Relaxed structures: Sc8Se

One point defect at a time was put into Sc8Se: Sc vacancy (12-fold site); Sc vacancy (13-fold site); Sc interstitial. The perfect cell has 27 atoms. Its lattice was held, and the atoms relaxed.

A neutral Sc vacancy (12-fold site) in Sc8Se (P-62m), 27-atom cell, relaxed in r2SCAN:
{"group": "Amm2", "cell": {"a": 10.533, "b": 14.4, "c": 8.314}, "sites": [["Sc", "2b", 0.5, 0, 0.4023], ["Sc", "4c", 0.1743, 0, 0.3849], ["Sc", "4c", 0.322, 0, 0.7387], ["Sc", "4d", 0, 0.1328, 0.1347], ["Sc", "4d", 0, 0.1625, 0.5022], ["Sc", "4e", 0.5, 0.1951, 0.8018], ["Sc", "8f", 0.1681, 0.1995, 0.8027], ["Sc", "8f", 0.3338, 0.1683, 0.4988], ["Sc", "8f", 0.3351, 0.1294, 0.1297], ["Se", "2b", 0.5, 0, 0.985], ["Se", "4c", 0.1657, 0, 0.014]]}

A neutral Sc vacancy (12-fold site) in Sc8Se (P-62m), 27-atom cell, relaxed in PBEsol:
{"group": "Amm2", "cell": {"a": 10.341, "b": 14.216, "c": 8.207}, "sites": [["Sc", "2b", 0.5, 0, 0.6051], ["Sc", "4c", 0.1748, 0, 0.6212], ["Sc", "4c", 0.324, 0, 0.2637], ["Sc", "4d", 0, 0.1341, 0.8629], ["Sc", "4d", 0, 0.1617, 0.4962], ["Sc", "4e", 0.5, 0.1927, 0.1956], ["Sc", "8f", 0.1678, 0.1965, 0.1934], ["Sc", "8f", 0.3341, 0.1681, 0.5015], ["Sc", "8f", 0.3345, 0.1307, 0.8697], ["Se", "2b", 0.5, 0, 0.0127], ["Se", "4c", 0.1645, 0, 0.9899]]}

A neutral Sc vacancy (13-fold site) in Sc8Se (P-62m), 27-atom cell, relaxed in r2SCAN:
{"group": "Amm2", "cell": {"a": 10.533, "b": 14.4, "c": 8.314}, "sites": [["Sc", "2a", 0, 0, 0.7368], ["Sc", "4c", 0.1479, 0, 0.3953], ["Sc", "4c", 0.3355, 0, 0.74], ["Sc", "4d", 0, 0.1292, 0.1334], ["Sc", "4d", 0, 0.1703, 0.5033], ["Sc", "4e", 0.5, 0.1952, 0.8072], ["Sc", "8f", 0.1755, 0.1984, 0.8034], ["Sc", "8f", 0.3365, 0.1319, 0.131], ["Sc", "8f", 0.3428, 0.1597, 0.4961], ["Se", "2b", 0.5, 0, 0.9924], ["Se", "4c", 0.1681, 0, 0.0005]]}

A neutral Sc vacancy (13-fold site) in Sc8Se (P-62m), 27-atom cell, relaxed in PBEsol:
{"group": "Amm2", "cell": {"a": 10.341, "b": 14.216, "c": 8.207}, "sites": [["Sc", "2b", 0.5, 0, 0.2636], ["Sc", "4c", 0.1668, 0, 0.2617], ["Sc", "4c", 0.3522, 0, 0.6107], ["Sc", "4d", 0, 0.1922, 0.1903], ["Sc", "4e", 0.5, 0.131, 0.8661], ["Sc", "4e", 0.5, 0.1698, 0.4959], ["Sc", "8f", 0.1584, 0.1602, 0.5041], ["Sc", "8f", 0.1638, 0.1326, 0.8694], ["Sc", "8f", 0.324, 0.1959, 0.194], ["Se", "2a", 0, 0, 0.0099], ["Se", "4c", 0.3325, 0, 0.9982]]}

A neutral Sc interstitial in Sc8Se (P-62m), 27-atom cell, relaxed in r2SCAN:
28
Lattice="8.3141 0 0 -4.157 7.2002 0 0 0 10.5335" pbc="T T T"
Sc 7.097 1.809 0.018
Sc 4.031 2.463 0.015
Sc 0.041 4.763 0.027
Sc 4.823 0.031 1.756
Se 0.05 0.131 1.756
Sc 1.432 2.553 1.756
Sc 5.818 4.262 1.756
Sc 2.837 5.065 1.756
Sc 7.097 1.809 3.493
Sc 4.031 2.463 3.496
Sc 0.041 4.763 3.485
Sc -2.051 7.099 3.513
Sc 3.063 5.351 4.301
Sc 1.505 2.705 5.243
Sc 4.847 0.065 5.267
Se 0.096 0.271 5.305
Sc -2.421 4.256 5.29
Sc 7.112 1.891 7.022
Sc 4.012 2.52 7.022
Sc 0.118 4.795 7.022
Sc 3.142 5.5 7.022
Sc -1.995 7.144 7.022
Se 0.096 0.271 8.74
Sc 4.847 0.065 8.777
Sc 1.505 2.705 8.802
Sc -2.421 4.256 8.755
Sc 3.063 5.351 9.743
Sc -2.051 7.099 10.531
